Relaxed structures from a DFT study of C substituting for Si at the (111) twin boundary in MnP-type NiSi

They can include metastable forms and reference structures, such as a clean host or a free molecule. Learned potentials proposed many of the starting structures, and made any amorphous part.

A periodic cell (CNi120Si119), relaxed in r2SCAN with the first 42 atoms held:
240
Lattice="10.3848 6.2326 0 -7.9396 6.2326 0 0 0 25.4229" pbc="T T T"
Ni 0.103 1.314 0
Ni -0.793 5.013 0
Ni 5.316 5.013 0
Ni -1.729 7.547 0
Ni 4.38 7.547 0
Ni 3.484 11.246 0
Si -4.029 7.242 1.133
Si 2.079 7.241 1.133
Si 8.188 7.241 1.133
Ni 2.18 2.553 1.3
Si -0.035 3.245 1.3
Si -2.482 4.264 1.333
Si 3.626 4.264 1.333
Ni 0.349 8.785 1.3
Ni 6.457 8.785 1.3
Si -1.867 9.478 1.3
Si 4.241 9.478 1.3
Si 1.794 10.497 1.333
Ni -4.705 5.041 1.553
Ni 1.403 5.041 1.553
Ni 7.512 5.041 1.553
Si -6.441 6.582 1.653
Si -0.333 6.581 1.653
Si 5.776 6.581 1.653
Si -6.441 6.582 23.769
Si -0.333 6.581 23.769
Si 5.776 6.581 23.769
Ni -4.705 5.041 23.87
Ni 1.403 5.041 23.87
Ni 7.512 5.041 23.87
Ni 2.18 2.553 24.123
Si -0.035 3.245 24.123
Si -2.482 4.264 24.09
Si 3.626 4.264 24.09
Ni 0.349 8.785 24.123
Ni 6.457 8.785 24.123
Si -1.867 9.478 24.123
Si 4.241 9.478 24.123
Si 1.794 10.497 24.09
Si -4.029 7.242 24.29
Si 2.079 7.241 24.29
Si 8.188 7.241 24.29
Ni -2.555 6.246 2.489
Ni 3.55 6.246 2.489
Ni 9.659 6.246 2.492
Ni -1.698 2.529 2.759
Ni -3.529 8.757 2.76
Ni 2.575 8.761 2.76
Si 2.136 2.179 3.509
Si 0.303 8.403 3.511
Si 6.407 8.41 3.501
Ni 0.421 3.696 3.685
Ni -1.413 9.925 3.678
Ni 4.697 9.932 3.673
Si -4.296 5.488 3.814
Si 1.817 5.477 3.818
Si 7.921 5.476 3.811
Si -1.832 4.498 3.893
Si 4.276 4.496 3.887
Si 2.447 10.732 3.897
Ni -6.526 6.248 4.009
Ni -0.415 6.237 4.011
Ni 5.69 6.243 3.998
Si 3.964 7.769 4.247
Si -0.309 1.538 4.255
Si -2.139 7.763 4.255
Ni -4.399 7.485 5.008
Ni 1.706 7.466 5.014
Ni 7.817 7.478 4.988
Ni -3.558 3.74 5.24
Ni 2.566 3.736 5.253
Ni 0.725 9.966 5.253
Si 0.309 3.439 5.977
Si -1.534 9.647 5.965
Si 4.572 9.671 5.959
Ni -1.396 4.962 6.184
Ni 4.71 4.957 6.162
Ni 2.872 11.204 6.184
Si 6.094 6.73 6.312
Si -6.129 6.763 6.336
Si -3.665 5.73 6.395
Si 2.458 5.72 6.418
Si 8.554 5.731 6.389
Si 0.004 6.696 6.355
Ni -0.44 1.264 6.543
Ni -2.266 7.488 6.546
Ni 3.842 7.5 6.526
Si -2.148 2.798 6.748
Si 3.953 2.787 6.8
Si 2.129 9.023 6.766
Ni 1.683 2.536 7.547
Ni -0.139 8.697 7.489
Ni 5.968 8.715 7.474
Ni -5.392 4.994 7.723
Ni 6.829 4.974 7.71
Ni 0.844 4.907 7.843
Si 4.575 4.729 8.439
Si -1.533 4.693 8.46
Si 2.737 10.923 8.469
Ni -3.273 6.211 8.711
Ni 2.853 6.188 8.74
Ni 8.94 6.203 8.705
Si -0.039 1.689 8.833
Si 4.231 7.944 8.819
Si -1.924 7.985 8.819
Si -5.499 6.986 8.921
Si 0.619 6.964 8.92
Si 6.715 6.973 8.9
Ni -2.27 2.526 9.034
Ni 3.622 2.728 9.109
C 1.945 3.921 9.072
Ni 1.993 8.769 9.053
Si -3.987 4.042 9.206
Si 0.284 10.28 9.212
Ni -0.115 3.684 9.901
Ni 5.942 3.712 9.933
Ni 4.131 9.926 9.952
Ni -7.242 6.206 10.245
Ni -1.127 6.213 10.226
Ni 4.975 6.206 10.225
Ni 2.123 3.705 10.99
Si -3.348 5.884 11.051
Si 2.778 5.921 11.06
Si 8.862 5.876 11.057
Ni -5.088 7.422 11.155
Ni 1.018 7.426 11.172
Ni 7.137 7.424 11.155
Si 0.669 1.993 11.384
Si -1.789 2.99 11.379
Si 4.293 3.01 11.418
Ni -4.015 3.676 11.409
Si -1.212 8.208 11.351
Si 4.917 8.199 11.375
Si 2.469 9.217 11.415
Ni 0.251 9.906 11.416
Si 0.4 5.191 11.532
Si -5.751 5.215 11.579
Si 6.459 5.218 11.574
Ni -1.039 1.226 12.69
Ni -1.942 4.918 12.682
Ni 4.173 4.935 12.702
Ni -2.889 7.462 12.695
Ni 3.233 7.461 12.72
Ni 2.334 11.155 12.701
Si -5.747 5.222 13.843
Si 0.336 5.245 13.801
Si 6.474 5.231 13.84
Ni 2.076 3.696 13.888
Si 0.646 1.961 14.033
Si -1.802 2.991 13.992
Si 4.298 2.994 14.009
Ni -4.014 3.685 14.007
Si -1.189 8.209 14.023
Si 4.924 8.208 14.045
Si 2.479 9.232 14.015
Ni 0.263 9.92 14.008
Ni -5.072 7.429 14.246
Ni 1.033 7.432 14.249
Ni 7.146 7.431 14.25
Si 2.764 5.885 14.345
Si -3.333 5.89 14.353
Si 8.885 5.895 14.356
Ni -7.218 6.22 15.195
Ni -1.113 6.224 15.183
Ni 4.994 6.221 15.191
Ni -0.132 3.712 15.436
Ni 5.966 3.709 15.456
Ni 4.143 9.942 15.473
Si 2.139 4.04 16.141
Si -3.966 4.059 16.21
Si 0.303 10.291 16.21
Ni -2.26 2.538 16.371
Ni 3.86 2.53 16.382
Ni 2.016 8.774 16.376
Si -5.477 6.985 16.508
Si 0.626 6.987 16.508
Si 6.731 6.986 16.51
Si -0.011 1.742 16.584
Si -1.832 7.97 16.59
Si 4.263 7.963 16.595
Ni -3.244 6.223 16.705
Ni 2.853 6.21 16.688
Ni 8.964 6.226 16.705
Si -1.521 4.694 16.945
Si 4.574 4.691 16.95
Si 2.747 10.933 16.959
Ni -5.378 4.989 17.697
Ni 0.737 4.98 17.669
Ni 6.833 4.988 17.694
Ni 1.713 2.495 17.928
Ni -0.118 8.723 17.95
Ni 5.983 8.724 17.947
Si -2.139 2.797 18.659
Si 3.97 2.794 18.667
Si 2.138 9.031 18.665
Ni -0.43 1.268 18.875
Ni -2.261 7.5 18.878
Ni 3.843 7.497 18.878
Si -3.655 5.734 19.023
Si 2.45 5.728 19.01
Si 8.559 5.734 19.021
Si -6.114 6.74 19.097
Si -0.003 6.726 19.092
Si 6.098 6.734 19.102
Ni -1.398 4.965 19.237
Ni 4.705 4.966 19.24
Ni 2.877 11.202 19.245
Si 0.312 3.438 19.448
Si -1.524 9.671 19.459
Si 4.581 9.67 19.459
Ni -3.543 3.742 20.173
Ni 2.565 3.741 20.172
Ni 0.735 9.976 20.178
Ni -4.391 7.48 20.43
Ni 1.714 7.477 20.423
Ni 7.823 7.481 20.425
Si -0.305 1.538 21.166
Si -2.135 7.77 21.169
Si 3.97 7.769 21.17
Ni -6.521 6.246 21.417
Ni -0.413 6.244 21.415
Ni 5.694 6.244 21.419
Si -1.826 4.499 21.528
Si 4.283 4.498 21.529
Si 2.451 10.734 21.532
Si -4.29 5.48 21.61
Si 1.818 5.481 21.608
Si 7.926 5.483 21.61
Ni 0.424 3.697 21.741
Ni -1.406 9.929 21.749
Ni 4.7 9.929 21.747
Si 2.137 2.179 21.917
Si 0.306 8.409 21.916
Si 6.414 8.411 21.917
Ni -1.696 2.528 22.663
Ni -3.528 8.76 22.665
Ni 2.579 8.76 22.664
Ni -2.555 6.247 22.933
Ni 3.552 6.246 22.932
Ni 9.662 6.249 22.933

A periodic cell (CNi120Si119), relaxed in r2SCAN with the first 42 atoms held:
240
Lattice="10.3848 6.2326 0 -7.9396 6.2326 0 0 0 25.4229" pbc="T T T"
Ni 0.103 1.314 0
Ni -0.793 5.013 0
Ni 5.316 5.013 0
Ni -1.729 7.547 0
Ni 4.38 7.547 0
Ni 3.484 11.246 0
Si -4.029 7.242 1.133
Si 2.079 7.241 1.133
Si 8.188 7.241 1.133
Ni 2.18 2.553 1.3
Si -0.035 3.245 1.3
Si -2.482 4.264 1.333
Si 3.626 4.264 1.333
Ni 0.349 8.785 1.3
Ni 6.457 8.785 1.3
Si -1.867 9.478 1.3
Si 4.241 9.478 1.3
Si 1.794 10.497 1.333
Ni -4.705 5.041 1.553
Ni 1.403 5.041 1.553
Ni 7.512 5.041 1.553
Si -6.441 6.582 1.653
Si -0.333 6.581 1.653
Si 5.776 6.581 1.653
Si -6.441 6.582 23.769
Si -0.333 6.581 23.769
Si 5.776 6.581 23.769
Ni -4.705 5.041 23.87
Ni 1.403 5.041 23.87
Ni 7.512 5.041 23.87
Ni 2.18 2.553 24.123
Si -0.035 3.245 24.123
Si -2.482 4.264 24.09
Si 3.626 4.264 24.09
Ni 0.349 8.785 24.123
Ni 6.457 8.785 24.123
Si -1.867 9.478 24.123
Si 4.241 9.478 24.123
Si 1.794 10.497 24.09
Si -4.029 7.242 24.29
Si 2.079 7.241 24.29
Si 8.188 7.241 24.29
Ni -2.556 6.248 2.491
Ni 3.55 6.247 2.493
Ni 9.66 6.248 2.487
Ni -1.698 2.528 2.759
Ni -3.531 8.763 2.759
Ni 2.579 8.759 2.758
Si 2.135 2.186 3.508
Si 0.309 8.41 3.508
Si 6.411 8.412 3.506
Ni 0.421 3.699 3.678
Ni -1.407 9.93 3.67
Ni 4.698 9.93 3.677
Si -4.294 5.484 3.812
Si 1.817 5.484 3.82
Si 7.921 5.487 3.812
Si -1.831 4.499 3.894
Si 4.277 4.499 3.901
Si 2.446 10.733 3.887
Ni -6.526 6.245 3.999
Ni -0.416 6.245 4.005
Ni 5.689 6.246 4.008
Si -0.311 1.534 4.253
Si -2.139 7.773 4.252
Si 3.969 7.77 4.256
Ni -4.397 7.487 4.996
Ni 1.718 7.479 5.003
Ni 7.814 7.482 5.003
Ni 0.727 9.98 5.243
Ni -3.548 3.74 5.251
Ni 2.553 3.755 5.26
Si 0.289 3.432 5.958
Si -1.538 9.681 5.956
Si 4.579 9.675 5.965
Ni -1.411 4.963 6.185
Ni 4.691 4.975 6.196
Ni 2.868 11.203 6.173
Si -6.12 6.725 6.309
Si -0.015 6.731 6.31
Si 6.088 6.733 6.33
Si -3.661 5.736 6.394
Si 8.548 5.734 6.404
Ni -0.441 1.267 6.543
Si 2.464 5.742 6.468
Ni -2.271 7.506 6.541
Ni 3.838 7.508 6.556
Si -2.154 2.791 6.771
Si 3.971 2.811 6.756
Si 2.134 9.041 6.751
Ni 1.707 2.479 7.448
Ni -0.13 8.735 7.458
Ni 5.962 8.709 7.494
Ni -5.381 4.987 7.718
Ni 0.727 4.977 7.722
Ni 6.821 4.99 7.73
Si -1.527 4.682 8.479
Si 4.55 4.732 8.501
Si 2.751 10.947 8.466
Ni -3.244 6.217 8.705
Ni 8.963 6.233 8.716
Si -0.006 1.749 8.834
Si 0.598 7.003 8.84
Si -1.827 7.953 8.836
Si -5.482 6.982 8.9
Si 6.703 6.964 8.948
Si 4.243 7.935 8.855
Ni 3.866 2.523 9.031
Ni 2.781 6.202 8.991
Ni 2.029 8.787 9.03
Ni -2.266 2.522 9.057
Si 2.132 3.999 9.165
Si -3.96 4.059 9.202
Si 0.312 10.299 9.197
Ni 4.167 9.951 9.936
Ni -0.112 3.727 9.98
Ni 5.991 3.697 9.95
Ni -7.211 6.242 10.243
Ni -1.06 6.195 10.234
Ni 4.953 6.209 10.287
Si -3.302 5.883 11.048
Ni 1.229 7.335 11.02
Si 8.894 5.872 11.057
C 2.627 5.841 11.198
Ni -5.044 7.433 11.153
Ni 7.159 7.416 11.185
Si 0.7 2.013 11.393
Si -1.776 2.982 11.416
Si 4.361 2.954 11.382
Ni -3.991 3.683 11.406
Ni 2.157 3.743 11.36
Si -1.099 8.161 11.379
Si 4.946 8.215 11.377
Si 2.524 9.219 11.382
Ni 0.304 9.883 11.392
Si -5.724 5.229 11.569
Si 6.481 5.205 11.579
Si 0.525 5.272 11.559
Ni 4.006 4.942 12.505
Ni 3.213 7.342 12.595
Ni -1.009 1.208 12.701
Ni -1.939 4.913 12.716
Ni -2.838 7.447 12.701
Ni 2.349 11.124 12.71
Si -5.739 5.22 13.833
Si 0.354 5.215 13.821
Si 6.472 5.219 13.838
Si 0.659 1.96 14.046
Si -1.803 2.974 14.001
Si 4.313 3.029 13.957
Ni -4.036 3.649 13.996
Ni 2.101 3.675 13.989
Si 4.897 8.144 14.004
Si -1.172 8.198 14.042
Si 2.482 9.151 13.959
Ni 0.278 9.899 13.999
Ni -5.052 7.426 14.239
Ni 1.042 7.399 14.286
Ni 7.146 7.41 14.257
Si -3.338 5.866 14.351
Si 2.796 5.872 14.355
Si 8.889 5.873 14.358
Ni -7.219 6.206 15.185
Ni -1.118 6.208 15.184
Ni 5.013 6.208 15.222
Ni 5.97 3.701 15.446
Ni 4.127 9.907 15.425
Ni -0.135 3.697 15.453
Si -3.977 4.04 16.195
Si 2.137 4.047 16.196
Si 0.308 10.277 16.203
Ni -2.257 2.529 16.371
Ni 3.85 2.533 16.363
Ni 2.021 8.756 16.373
Si -5.479 6.978 16.499
Si 0.62 6.972 16.52
Si 6.741 6.982 16.527
Si -0.006 1.724 16.59
Si -1.844 7.961 16.588
Si 4.271 7.96 16.592
Ni -3.252 6.209 16.699
Ni 2.858 6.212 16.7
Ni 8.969 6.212 16.709
Si 2.752 10.911 16.94
Si -1.528 4.686 16.951
Si 4.581 4.682 16.954
Ni -5.38 4.978 17.684
Ni 0.73 4.974 17.693
Ni 6.839 4.978 17.693
Ni 1.712 2.483 17.942
Ni -0.122 8.713 17.947
Ni 5.987 8.721 17.949
Si -2.141 2.789 18.663
Si 3.969 2.788 18.655
Si 2.137 9.022 18.66
Ni -0.43 1.261 18.88
Ni -2.263 7.491 18.878
Ni 3.845 7.494 18.879
Si -3.657 5.724 19.017
Si 2.453 5.726 19.018
Si 8.559 5.728 19.022
Si -6.116 6.725 19.095
Si -0.008 6.723 19.101
Si 6.101 6.728 19.105
Ni -1.402 4.958 19.242
Ni 4.709 4.958 19.242
Ni 2.875 11.193 19.234
Si 0.308 3.429 19.458
Si -1.524 9.661 19.457
Si 4.583 9.667 19.457
Ni -3.542 3.738 20.177
Ni 2.567 3.736 20.172
Ni 0.735 9.969 20.174
Ni -4.394 7.474 20.422
Ni 1.714 7.474 20.426
Ni 7.825 7.475 20.43
Si -0.304 1.535 21.17
Si -2.138 7.765 21.168
Si 3.971 7.767 21.169
Ni -6.522 6.241 21.416
Ni -0.414 6.241 21.418
Ni 5.695 6.241 21.419
Si -1.826 4.497 21.531
Si 4.282 4.497 21.53
Si 2.451 10.729 21.527
Si -4.291 5.478 21.609
Si 1.818 5.477 21.609
Si 7.926 5.476 21.61
Ni 0.425 3.693 21.747
Ni -1.408 9.925 21.746
Ni 4.701 9.926 21.747
Si 2.138 2.174 21.916
Si 0.305 8.407 21.917
Si 6.414 8.407 21.918
Ni -1.696 2.526 22.664
Ni -3.529 8.759 22.663
Ni 2.579 8.759 22.664
Ni -2.556 6.246 22.933
Ni 3.552 6.245 22.932
Ni 9.661 6.245 22.932

A slab (CNi120Si119), relaxed in r2SCAN with the first 42 atoms held:
240
Lattice="10.3848 6.2326 0 -7.9396 6.2326 0 0 0 37.08" pbc="T T F"
Si -6.46 6.604 17.323
Si -0.352 6.603 17.323
Si 5.756 6.603 17.323
Ni -4.723 5.061 17.432
Ni 1.385 5.062 17.432
Ni 7.494 5.061 17.432
Si -2.501 4.282 17.643
Si 3.607 4.282 17.643
Si 1.776 10.515 17.643
Ni 2.162 2.571 17.686
Si -0.055 3.265 17.675
Ni 0.33 8.804 17.686
Ni 6.438 8.804 17.686
Si -1.886 9.498 17.675
Si 4.222 9.498 17.675
Si -4.05 7.264 17.844
Si 2.059 7.263 17.844
Si 8.167 7.263 17.844
Ni 0.085 1.333 18.978
Ni -0.811 5.036 18.977
Ni 5.298 5.035 18.977
Ni -1.746 7.565 18.978
Ni 4.362 7.565 18.978
Ni 3.466 11.268 18.977
Si -4.04 7.27 20.108
Si 2.068 7.269 20.108
Si 8.176 7.269 20.108
Ni 2.168 2.575 20.275
Si -0.048 3.268 20.272
Si -2.494 4.283 20.309
Si 3.614 4.283 20.309
Ni 0.337 8.808 20.275
Ni 6.445 8.808 20.275
Si -1.879 9.5 20.272
Si 4.229 9.5 20.272
Si 1.783 10.516 20.309
Ni -4.713 5.064 20.511
Ni 1.395 5.064 20.511
Ni 7.504 5.064 20.511
Si -6.449 6.605 20.629
Si -0.341 6.605 20.629
Si 5.767 6.605 20.629
Ni -1.054 0.987 6.454
Ni 3.358 7.237 6.546
Ni -1.737 4.951 6.856
Ni -2.945 7.777 6.875
Ni 2.541 11.181 6.854
C 3.609 2.651 7.081
Ni 4.457 4.231 7.194
Si -5.67 5.191 7.181
Si 6.572 5.199 7.241
Si 0.461 5.273 7.187
Si -1.832 2.837 7.409
Si 4.999 8.227 7.55
Si 2.546 9.058 7.47
Si 0.561 1.889 7.586
Ni 2.086 3.556 7.591
Ni -3.945 3.698 7.62
Si -0.981 8.235 7.636
Ni 0.416 9.921 7.648
Ni -5.191 7.4 7.762
Ni 7.107 7.369 7.816
Ni 1.121 7.342 7.904
Si 2.82 5.694 7.979
Si -3.398 5.907 7.998
Si 8.855 5.862 8.085
Ni 5.034 6.174 8.719
Ni -7.132 6.207 8.838
Ni -1.045 6.244 8.791
Ni -0.158 3.708 8.904
Ni 6.102 3.735 9.021
Ni 4.169 9.957 8.981
Si 2.094 4.004 9.791
Si -3.991 4.071 9.799
Si 0.305 10.268 9.844
Ni -2.279 2.539 9.882
Ni 2.045 8.762 9.943
Ni 3.878 2.526 9.952
Si -0.012 1.763 10.139
Si -5.455 6.997 10.101
Si 0.628 6.988 10.123
Si 6.728 6.963 10.064
Si -1.816 7.996 10.136
Si 4.282 7.955 10.093
Ni -3.231 6.233 10.309
Ni 2.857 6.202 10.264
Ni 8.981 6.229 10.342
Si 4.605 4.673 10.447
Si -1.515 4.684 10.47
Si 2.762 10.905 10.512
Ni -5.391 4.999 11.279
Ni 0.717 4.98 11.275
Ni 6.84 5.004 11.312
Ni 1.69 2.498 11.531
Ni 5.963 8.723 11.5
Ni -0.122 8.728 11.564
Si -2.163 2.804 12.184
Si 3.953 2.808 12.206
Si 2.129 9.053 12.227
Ni 3.833 7.517 12.427
Ni -0.44 1.289 12.452
Ni -2.269 7.522 12.451
Si -3.672 5.757 12.601
Si 2.436 5.752 12.583
Si 8.549 5.762 12.625
Si -6.129 6.747 12.671
Si -0.027 6.729 12.668
Si 6.08 6.751 12.661
Ni -1.428 4.97 12.787
Ni 4.679 4.982 12.771
Ni 2.858 11.216 12.812
Si 0.281 3.447 13.028
Si -1.551 9.685 13.035
Si 4.569 9.679 13.014
Ni -3.556 3.753 13.727
Ni 2.553 3.757 13.73
Ni 0.721 9.993 13.75
Ni -4.405 7.505 13.992
Ni 1.695 7.501 13.982
Ni 7.805 7.513 13.986
Si -0.321 1.557 14.737
Si -2.15 7.792 14.737
Si 3.952 7.787 14.724
Ni -6.539 6.265 14.982
Ni -0.434 6.259 14.98
Ni 5.672 6.266 14.976
Si -1.845 4.515 15.082
Si 4.267 4.52 15.077
Si 2.435 10.754 15.097
Si -4.308 5.498 15.168
Si 1.801 5.501 15.167
Si 7.906 5.509 15.176
Ni 0.405 3.722 15.309
Ni -1.424 9.955 15.315
Ni 4.682 9.951 15.301
Si 2.118 2.201 15.479
Si 0.287 8.429 15.481
Si 6.393 8.435 15.478
Ni -1.717 2.547 16.221
Ni -3.551 8.782 16.218
Ni 2.56 8.778 16.218
Ni -2.575 6.265 16.491
Ni 3.534 6.266 16.492
Ni 9.646 6.269 16.501
Ni -2.56 6.27 21.451
Ni 3.548 6.27 21.451
Ni 9.656 6.27 21.451
Ni -1.708 2.551 21.734
Ni -3.539 8.784 21.734
Ni 2.569 8.784 21.734
Si 2.128 2.2 22.477
Si 0.296 8.433 22.477
Si 6.404 8.433 22.477
Ni 0.418 3.721 22.634
Ni -1.414 9.954 22.634
Ni 4.694 9.954 22.634
Si -4.3 5.506 22.773
Si 1.809 5.506 22.773
Si 7.917 5.506 22.773
Si -1.832 4.523 22.87
Si 4.276 4.523 22.87
Si 2.445 10.756 22.87
Ni -6.535 6.267 22.978
Ni -0.427 6.267 22.979
Ni 5.681 6.267 22.979
Si -0.311 1.56 23.217
Si -2.143 7.793 23.217
Si 3.965 7.793 23.217
Ni -4.397 7.506 23.961
Ni 1.711 7.506 23.961
Ni 7.819 7.506 23.961
Ni -3.55 3.762 24.21
Ni 2.557 3.762 24.211
Ni 0.726 9.994 24.211
Si 0.297 3.451 24.923
Si -1.535 9.684 24.923
Si 4.573 9.684 24.923
Ni -1.417 4.989 25.171
Ni 4.691 4.989 25.171
Ni 2.86 11.222 25.172
Si -3.661 5.759 25.341
Si 2.447 5.76 25.341
Si 8.555 5.759 25.341
Si -6.113 6.743 25.293
Si -0.005 6.743 25.293
Si 6.103 6.743 25.293
Ni -0.423 1.291 25.507
Ni -2.254 7.524 25.507
Ni 3.854 7.524 25.507
Si -2.145 2.817 25.722
Si 3.963 2.817 25.722
Si 2.131 9.049 25.723
Ni 1.708 2.499 26.434
Ni -0.124 8.731 26.434
Ni 5.985 8.731 26.433
Ni -5.367 4.978 26.662
Ni 0.741 4.979 26.662
Ni 6.849 4.979 26.662
Si -1.504 4.682 27.48
Si 4.604 4.682 27.48
Si 2.773 10.914 27.48
Ni -3.214 6.214 27.618
Ni 2.894 6.214 27.619
Ni 9.002 6.214 27.618
Si 0.032 1.73 27.831
Si -1.8 7.963 27.831
Si 4.308 7.963 27.831
Si -5.476 6.953 27.867
Si 0.633 6.953 27.867
Si 6.741 6.953 27.867
Ni -2.243 2.501 27.985
Ni 3.865 2.5 27.985
Ni 2.034 8.733 27.986
Si -3.956 4.055 28.172
Si 2.153 4.056 28.172
Si 0.321 10.288 28.172
Ni -0.108 3.717 28.952
Ni 6 3.717 28.952
Ni 4.169 9.949 28.952
Ni -7.187 6.204 29.25
Ni -1.079 6.204 29.25
Ni 5.029 6.204 29.249
Si -3.225 5.888 30.006
Si 2.884 5.888 30.006
Si 8.992 5.888 30.006
Ni -5.086 7.359 30.094
Ni 1.022 7.359 30.094
Ni 7.131 7.359 30.094
Si -1.766 2.761 30.346
Si 4.342 2.761 30.346
Ni -3.908 3.617 30.337
Ni 2.2 3.617 30.337
Si 2.51 8.993 30.346
Ni 0.368 9.85 30.337
Si 0.617 1.975 30.392
Si -1.214 8.208 30.392
Si 4.894 8.208 30.392
Si -5.508 5.212 30.598
Si 0.6 5.212 30.598
Si 6.708 5.212 30.598
